Relaxed structures: P63/mmc PtSb(10-11) on Fm-3m LiH(100)

3 cells of PtSb(10-11) on 10 of LiH(100), with [01-1-1] along [01-2]; the film is strained by +1.1% and −4.3% in the plane and +3.1% along its normal. The learned potential PET-MAD placed the film on the substrate, for up to three pairs of terminations. DFT then relaxed up to 6 Å on each side of the interface, with the rest of the substrate held and the rest of the film rigid, and the same atoms of each slab alone.

The interface (90 H, 90 Li, 24 Pt and 24 Sb atoms), relaxed in r2SCAN+rVV10:
228
Lattice="2.822 8.4661 0 -8.4661 2.822 0 0 0 43.2" pbc="T T F"
H -4.233 1.412 7.335
H -1.411 1.412 7.335
H -7.055 4.234 7.335
H -4.233 4.234 7.335
H -1.411 4.234 7.335
H 1.411 4.234 7.335
H -4.233 7.056 7.335
H -1.411 7.056 7.335
H 1.412 7.056 7.335
H -4.233 9.878 7.335
Li -5.645 2.821 7.398
Li -2.823 2.821 7.398
Li -0.001 2.821 7.398
Li -5.645 5.643 7.398
Li -2.823 5.643 7.398
Li -0.001 5.643 7.398
Li -5.645 8.465 7.398
Li -2.823 8.465 7.398
Li -0.001 8.465 7.398
Li 2.821 8.465 7.398
H 0.001 0.001 9.321
Li -4.235 1.412 9.318
Li -1.413 1.412 9.318
H -5.643 2.823 9.321
H -2.821 2.823 9.321
H 0.001 2.823 9.321
Li -7.057 4.234 9.318
Li -4.235 4.234 9.318
Li -1.413 4.234 9.318
Li 1.409 4.234 9.318
H -5.643 5.645 9.321
H -2.821 5.645 9.321
H 0.001 5.645 9.321
Li -4.235 7.056 9.318
Li -1.413 7.056 9.318
Li 1.409 7.056 9.318
H -5.643 8.467 9.321
H -2.821 8.467 9.321
H 0.001 8.467 9.321
Li -4.235 9.878 9.318
Li 0 0 11.3
H -4.233 1.411 11.3
H -1.411 1.411 11.3
Li -5.644 2.822 11.3
Li -2.822 2.822 11.3
Li 0 2.822 11.3
H -7.055 4.233 11.3
H -4.233 4.233 11.3
H -1.411 4.233 11.3
H 1.411 4.233 11.3
Li -5.644 5.644 11.3
Li -2.822 5.644 11.3
Li 0 5.644 11.3
H -4.233 7.055 11.3
H -1.411 7.055 11.3
H 1.411 7.055 11.3
Li -5.644 8.466 11.3
Li -2.822 8.466 11.3
Li 0 8.466 11.3
H -4.233 9.877 11.3
H 0 0 13.295
Li -4.233 1.411 13.295
Li -1.411 1.411 13.295
H -5.644 2.822 13.295
H -2.822 2.822 13.295
H 0 2.822 13.295
Li -7.055 4.233 13.295
Li -4.233 4.233 13.295
Li -1.411 4.233 13.295
Li 1.411 4.233 13.295
H -5.644 5.644 13.295
H -2.822 5.644 13.295
H 0 5.644 13.295
Li -4.233 7.055 13.295
Li -1.411 7.055 13.295
Li 1.411 7.055 13.295
H -5.644 8.466 13.295
H -2.822 8.466 13.295
H 0 8.466 13.295
Li -4.233 9.877 13.295
Li 0 0 15.291
H -4.233 1.411 15.291
H -1.411 1.411 15.291
Li -5.644 2.822 15.291
Li -2.822 2.822 15.291
Li 0 2.822 15.291
H -7.055 4.233 15.291
H -4.233 4.233 15.291
H -1.411 4.233 15.291
H 1.411 4.233 15.291
Li -5.644 5.644 15.291
Li -2.822 5.644 15.291
Li 0 5.644 15.291
H -4.233 7.055 15.291
H -1.411 7.055 15.291
H 1.411 7.055 15.291
Li -5.644 8.466 15.291
Li -2.822 8.466 15.291
Li 0 8.466 15.291
H -4.233 9.877 15.291
H 0 0 17.286
Li -4.233 1.411 17.286
Li -1.411 1.411 17.286
H -5.644 2.822 17.286
H -2.822 2.822 17.286
H 0 2.822 17.286
Li -7.055 4.233 17.286
Li -4.233 4.233 17.286
Li -1.411 4.233 17.286
Li 1.411 4.233 17.286
H -5.644 5.644 17.286
H -2.822 5.644 17.286
H 0 5.644 17.286
Li -4.233 7.055 17.286
Li -1.411 7.055 17.286
Li 1.411 7.055 17.286
H -5.644 8.466 17.286
H -2.822 8.466 17.286
H 0 8.466 17.286
Li -4.233 9.877 17.286
Li -2.819 8.451 19.249
Li -0.024 0.029 19.272
H -1.409 1.423 19.255
Li -5.657 2.809 19.256
Li -2.828 2.808 19.265
Li -0.029 2.829 19.268
H -7.076 4.235 19.293
H -4.261 4.223 19.266
H -1.406 4.244 19.272
H 1.409 4.23 19.268
Li -5.653 5.631 19.269
Li -2.837 5.63 19.258
Li 0.035 5.648 19.253
H -4.223 7.041 19.268
H -1.412 7.039 19.256
H 1.429 7.075 19.257
Li -5.636 8.485 19.27
Li 0.027 8.481 19.264
H -4.214 9.885 19.289
H -1.444 9.865 19.271
Li -1.325 7.027 21.129
H -2.864 2.821 21.151
Li -1.442 4.239 21.207
Li -7.143 4.259 21.221
Li -4.285 7.039 21.237
Li -6.995 7.097 21.239
H -5.58 8.502 21.175
H -0.044 8.452 21.188
Li -1.389 9.836 21.23
H 0.008 0.067 21.336
Li -4.254 4.131 21.256
H -5.697 5.597 21.267
H -2.805 5.619 21.288
H 0.043 5.676 21.253
Li 1.497 7.164 21.285
Li -4.24 9.862 21.251
Li -1.557 1.467 21.407
H -5.703 2.777 21.373
H -0.051 2.882 21.375
H -2.758 8.382 21.354
H -4.24 4.081 23.136
Li 0.493 5.771 23.09
H -4.287 6.904 23.117
H -6.922 7.162 23.131
Li -3.198 5.457 23.188
H 1.617 7.133 23.205
Li -2.805 7.89 23.229
H -1.815 1.469 23.29
Li -5.724 5.755 23.285
Li -5.684 3.079 23.357
Li 0.036 3.165 23.393
H -7.222 4.351 23.407
Li -0.334 0.224 23.505
H -1.404 4.415 23.518
H -1.133 6.762 23.617
H -3.949 9.531 23.732
H -1.708 9.762 23.745
Li -5.5 8.341 23.815
Li -2.846 2.972 23.956
Li 0.091 8.414 24.147
Pt -1.304 5.575 24.753
Pt -2.8 9.597 24.927
Pt -7.301 4.414 25.095
Sb 1.147 6.435 26.245
Sb -5.303 5.598 26.342
Pt -1.134 0.706 26.468
Sb -3.606 1.808 26.523
Sb -0.339 3.384 26.484
Sb -2.308 7.141 26.63
Pt -4.708 8.279 26.572
Pt -2.846 4.43 26.687
Sb -7.145 2.453 26.817
Pt -6.786 7.246 28.079
Pt -0.236 8.07 28.069
Pt -4.965 3.51 28.173
Pt -0.476 3.318 29.311
Sb -1.041 0.715 29.389
Sb -2.859 4.508 29.44
Sb -4.756 8.264 29.43
Pt -7.029 2.454 29.54
Pt -2.291 7.139 29.552
Sb 0.223 6 29.84
Sb -6.396 5.148 29.858
Sb -1.677 9.797 29.902
Pt -2.353 2.414 31.177
Pt -4.234 6.177 31.177
Pt 2.35 7.118 31.177
Sb -6.866 2.514 32.527
Sb -0.282 3.455 32.527
Sb -2.163 7.218 32.527
Pt -6.252 5.171 32.747
Pt 0.332 6.112 32.747
Pt -1.549 9.875 32.747
Sb -3.779 4.055 32.923
Sb -5.66 7.818 32.923
Sb 0.924 8.759 32.923
Pt 0.189 1.34 34.282
Pt -1.692 5.103 34.282
Pt -3.574 8.865 34.282
Sb -4.305 1.44 35.601
Pt -3.849 4.019 35.572
Sb -6.186 5.203 35.601
Sb 0.399 6.144 35.601
Pt -5.73 7.782 35.572
Pt 0.855 8.723 35.572
Sb -1.353 2.92 36.013
Sb -3.235 6.682 36.013
Sb -5.116 10.445 36.013

The strained slab of P63/mmc PtSb(10-11) alone (24 Pt and 24 Sb atoms), relaxed in r2SCAN+rVV10:
48
Lattice="2.822 8.4661 0 -8.4661 2.822 0 0 0 24" pbc="T T F"
Pt -7.427 4.548 6.638
Pt -0.844 5.493 6.635
Pt -2.724 9.254 6.637
Sb -3.44 1.848 7.537
Sb -5.32 5.61 7.534
Sb 1.263 6.552 7.535
Pt -1.053 0.684 8.018
Sb -7.035 2.395 7.985
Sb -0.449 3.338 7.981
Pt -2.933 4.446 8.018
Sb -2.331 7.1 7.984
Pt -4.816 8.207 8.017
Pt -5.015 3.441 9.407
Pt -6.898 7.206 9.407
Pt -0.312 8.145 9.408
Sb -1.038 0.725 10.731
Sb -2.919 4.487 10.731
Sb -4.802 8.249 10.73
Pt -7.03 2.426 10.909
Pt -0.443 3.367 10.913
Pt -2.326 7.13 10.911
Sb -6.402 5.097 11.136
Sb 0.182 6.037 11.137
Sb -1.699 9.8 11.137
Pt -2.428 2.399 12.481
Pt -4.309 6.161 12.481
Pt 2.276 7.102 12.481
Sb -6.941 2.498 13.831
Sb -0.356 3.439 13.831
Sb -2.238 7.202 13.831
Pt -6.327 5.156 14.05
Pt 0.258 6.097 14.05
Pt -1.623 9.859 14.05
Sb -3.854 4.04 14.227
Sb -5.735 7.802 14.227
Sb 0.85 8.743 14.227
Pt 0.115 1.324 15.585
Pt -1.767 5.087 15.585
Pt -3.648 8.85 15.585
Pt -3.923 4.004 16.876
Sb -6.261 5.187 16.905
Sb 0.324 6.128 16.905
Pt -5.805 7.766 16.876
Pt 0.78 8.707 16.876
Sb -1.557 9.891 16.905
Sb -1.428 2.904 17.316
Sb -3.309 6.667 17.316
Sb -5.19 10.429 17.316

The interface (90 H, 90 Li, 24 Pt and 24 Sb atoms), relaxed in r2SCAN+rVV10:
228
Lattice="2.822 8.4661 0 -8.4661 2.822 0 0 0 43.2" pbc="T T F"
H -4.233 1.412 7.032
H -1.411 1.412 7.032
H -7.055 4.234 7.032
H -4.233 4.234 7.032
H -1.411 4.234 7.032
H 1.411 4.234 7.032
H -4.233 7.056 7.032
H -1.411 7.056 7.032
H 1.412 7.056 7.032
H -4.233 9.878 7.032
Li -5.645 2.821 7.094
Li -2.823 2.821 7.094
Li -0.001 2.821 7.094
Li -5.645 5.643 7.094
Li -2.823 5.643 7.094
Li -0.001 5.643 7.094
Li -5.645 8.465 7.094
Li -2.823 8.465 7.094
Li -0.001 8.465 7.094
Li 2.821 8.465 7.094
H 0.001 0.001 9.018
Li -4.235 1.412 9.014
Li -1.413 1.412 9.014
H -5.643 2.823 9.018
H -2.821 2.823 9.018
H 0.001 2.823 9.018
Li -7.057 4.234 9.014
Li -4.235 4.234 9.014
Li -1.413 4.234 9.014
Li 1.409 4.234 9.014
H -5.643 5.645 9.018
H -2.821 5.645 9.018
H 0.001 5.645 9.018
Li -4.235 7.056 9.014
Li -1.413 7.056 9.014
Li 1.409 7.056 9.014
H -5.643 8.467 9.018
H -2.821 8.467 9.018
H 0.001 8.467 9.018
Li -4.235 9.878 9.014
Li 0 0 10.997
H -4.233 1.411 10.997
H -1.411 1.411 10.997
Li -5.644 2.822 10.997
Li -2.822 2.822 10.997
Li 0 2.822 10.997
H -7.055 4.233 10.997
H -4.233 4.233 10.997
H -1.411 4.233 10.997
H 1.411 4.233 10.997
Li -5.644 5.644 10.997
Li -2.822 5.644 10.997
Li 0 5.644 10.997
H -4.233 7.055 10.997
H -1.411 7.055 10.997
H 1.411 7.055 10.997
Li -5.644 8.466 10.997
Li -2.822 8.466 10.997
Li 0 8.466 10.997
H -4.233 9.877 10.997
H 0 0 12.992
Li -4.233 1.411 12.992
Li -1.411 1.411 12.992
H -5.644 2.822 12.992
H -2.822 2.822 12.992
H 0 2.822 12.992
Li -7.055 4.233 12.992
Li -4.233 4.233 12.992
Li -1.411 4.233 12.992
Li 1.411 4.233 12.992
H -5.644 5.644 12.992
H -2.822 5.644 12.992
H 0 5.644 12.992
Li -4.233 7.055 12.992
Li -1.411 7.055 12.992
Li 1.411 7.055 12.992
H -5.644 8.466 12.992
H -2.822 8.466 12.992
H 0 8.466 12.992
Li -4.233 9.877 12.992
Li 0 0 14.987
H -4.233 1.411 14.987
H -1.411 1.411 14.987
Li -5.644 2.822 14.987
Li -2.822 2.822 14.987
Li 0 2.822 14.987
H -7.055 4.233 14.987
H -4.233 4.233 14.987
H -1.411 4.233 14.987
H 1.411 4.233 14.987
Li -5.644 5.644 14.987
Li -2.822 5.644 14.987
Li 0 5.644 14.987
H -4.233 7.055 14.987
H -1.411 7.055 14.987
H 1.411 7.055 14.987
Li -5.644 8.466 14.987
Li -2.822 8.466 14.987
Li 0 8.466 14.987
H -4.233 9.877 14.987
H 0 0 16.983
Li -4.233 1.411 16.983
Li -1.411 1.411 16.983
H -5.644 2.822 16.983
H -2.822 2.822 16.983
H 0 2.822 16.983
Li -7.055 4.233 16.983
Li -4.233 4.233 16.983
Li -1.411 4.233 16.983
Li 1.411 4.233 16.983
H -5.644 5.644 16.983
H -2.822 5.644 16.983
H 0 5.644 16.983
Li -4.233 7.055 16.983
Li -1.411 7.055 16.983
Li 1.411 7.055 16.983
H -5.644 8.466 16.983
H -2.822 8.466 16.983
H 0 8.466 16.983
Li -4.233 9.877 16.983
H -4.222 1.411 18.969
H -1.406 1.414 18.951
Li -5.642 2.825 18.981
Li -2.829 2.835 18.955
Li 0.012 2.838 18.958
H -7.063 4.236 18.977
H -4.232 4.229 18.968
H -1.406 4.221 18.974
H 1.404 4.232 18.973
Li -5.647 5.647 18.976
Li -2.822 5.638 18.978
Li 0 5.642 18.98
H -4.233 7.053 18.962
H -1.404 7.054 18.968
H 1.413 7.064 18.968
Li -5.64 8.467 18.977
Li -2.819 8.461 18.971
Li -0.007 8.451 18.955
H -4.231 9.883 18.967
Li -5.627 11.279 18.953
Li -1.402 1.414 20.799
H -2.817 5.628 20.945
H -5.641 8.475 20.939
H -2.808 8.46 20.938
H -0.018 0.041 20.991
Li -4.203 1.405 20.961
H -5.641 2.825 20.957
H -2.783 2.79 20.989
H -0.031 2.788 21.027
Li -7.078 4.238 20.991
Li -1.418 4.212 21.007
Li -4.236 4.253 20.96
Li 1.42 4.264 20.972
H -5.66 5.645 20.951
H -0.005 5.645 20.963
Li -1.432 7.019 20.958
Li -4.228 7.051 20.966
Li 1.432 7.078 20.974
H 0.042 8.5 20.981
Li -4.217 9.861 20.957
Li -5.625 2.803 22.949
H -4.255 4.245 22.874
H 1.394 4.298 22.902
Li -5.619 5.652 22.906
Li -0.001 5.67 22.939
H -1.419 7.03 22.894
H -4.231 7.058 22.897
H 1.447 7.143 22.877
Li -2.834 8.46 22.903
H -1.344 9.845 22.883
H -4.188 9.864 22.881
Li -2.937 2.921 22.997
H -7.1 4.221 22.988
H -1.411 4.157 22.99
Li -0.105 8.358 22.993
Li -5.61 8.454 23.035
Li -5.513 11.168 23.014
Li 0.119 2.939 23.118
Li -2.847 5.667 23.113
H -1.411 1.44 24.165
Sb -5.813 6.314 25.747
Sb 0.66 7.144 25.723
Pt -1.524 1.394 25.808
Sb -4.093 2.572 25.755
Sb -2.896 7.812 25.993
Sb -1.026 4.028 26.124
Sb -7.587 3.061 26.163
Pt -5.276 8.977 26.231
Pt -3.346 5.202 26.254
Pt -0.78 8.864 27.398
Pt -5.547 4.174 27.507
Pt 1.078 5.01 27.486
Sb -1.498 1.432 28.654
Pt -2.873 7.801 28.813
Pt -0.998 4.078 28.943
Sb -3.47 5.147 28.899
Sb -5.355 8.915 28.886
Pt -7.545 3.07 28.967
Sb -0.356 6.736 29.146
Sb -5.04 1.985 29.172
Sb -6.949 5.769 29.229
Pt -2.929 2.987 30.512
Pt -4.806 6.834 30.549
Pt 1.698 7.816 30.503
Sb -7.424 3.172 31.853
Sb -0.839 4.112 31.853
Sb -2.72 7.875 31.853
Pt -4.949 2.055 32.071
Pt -6.83 5.818 32.071
Pt -0.246 6.759 32.071
Sb -2.459 0.946 32.299
Sb -4.34 4.709 32.299
Sb -6.222 8.472 32.299
Pt -0.373 1.998 33.634
Pt -2.254 5.76 33.634
Pt -4.135 9.523 33.634
Sb -4.874 2.078 34.955
Sb -6.755 5.841 34.955
Sb -0.17 6.781 34.955
Pt -2.391 0.964 35.083
Pt -4.273 4.726 35.083
Pt -6.154 8.489 35.083
Sb -1.927 3.552 35.529
Sb -3.808 7.314 35.529
Sb -5.69 11.077 35.529
Pt -6.395 3.669 36.343
Pt 0.19 4.609 36.343
Pt -1.691 8.372 36.343

The strained slab of P63/mmc PtSb(10-11) alone (24 Pt and 24 Sb atoms), relaxed in r2SCAN+rVV10:
48
Lattice="2.822 8.4661 0 -8.4661 2.822 0 0 0 24" pbc="T T F"
Sb -3.946 2.557 6.658
Sb -5.827 6.319 6.658
Sb 0.757 7.26 6.658
Sb -7.607 3.078 7.073
Sb -1.022 4.019 7.073
Sb -2.903 7.782 7.073
Pt -1.477 1.439 7.189
Pt -3.358 5.202 7.189
Pt -5.24 8.965 7.189
Pt -5.532 4.116 8.4
Pt 1.052 5.057 8.4
Pt -0.829 8.819 8.4
Sb -1.587 1.384 9.824
Sb -3.468 5.146 9.824
Sb -5.35 8.909 9.824
Pt -7.574 3.093 9.894
Pt -0.989 4.034 9.894
Pt -2.87 7.797 9.894
Sb -5.051 2.004 10.127
Sb -6.932 5.767 10.127
Sb -0.347 6.707 10.127
Pt -2.961 3.049 11.525
Pt -4.843 6.811 11.525
Pt 1.742 7.752 11.525
Sb -7.442 3.164 12.835
Sb -0.857 4.105 12.835
Sb -2.738 7.867 12.835
Pt -4.967 2.048 13.053
Pt -6.848 5.81 13.053
Pt -0.263 6.751 13.053
Sb -2.477 0.939 13.281
Sb -4.358 4.702 13.281
Sb -6.239 8.464 13.281
Pt -0.39 1.99 14.616
Pt -2.272 5.753 14.616
Pt -4.153 9.515 14.616
Sb -4.891 2.07 15.936
Sb -6.773 5.833 15.936
Sb -0.188 6.774 15.936
Pt -2.409 0.956 16.064
Pt -4.29 4.719 16.064
Pt -6.172 8.482 16.064
Sb -1.945 3.544 16.511
Sb -3.826 7.307 16.511
Sb -5.707 11.07 16.511
Pt -6.412 3.661 17.324
Pt 0.172 4.602 17.324
Pt -1.709 8.365 17.324
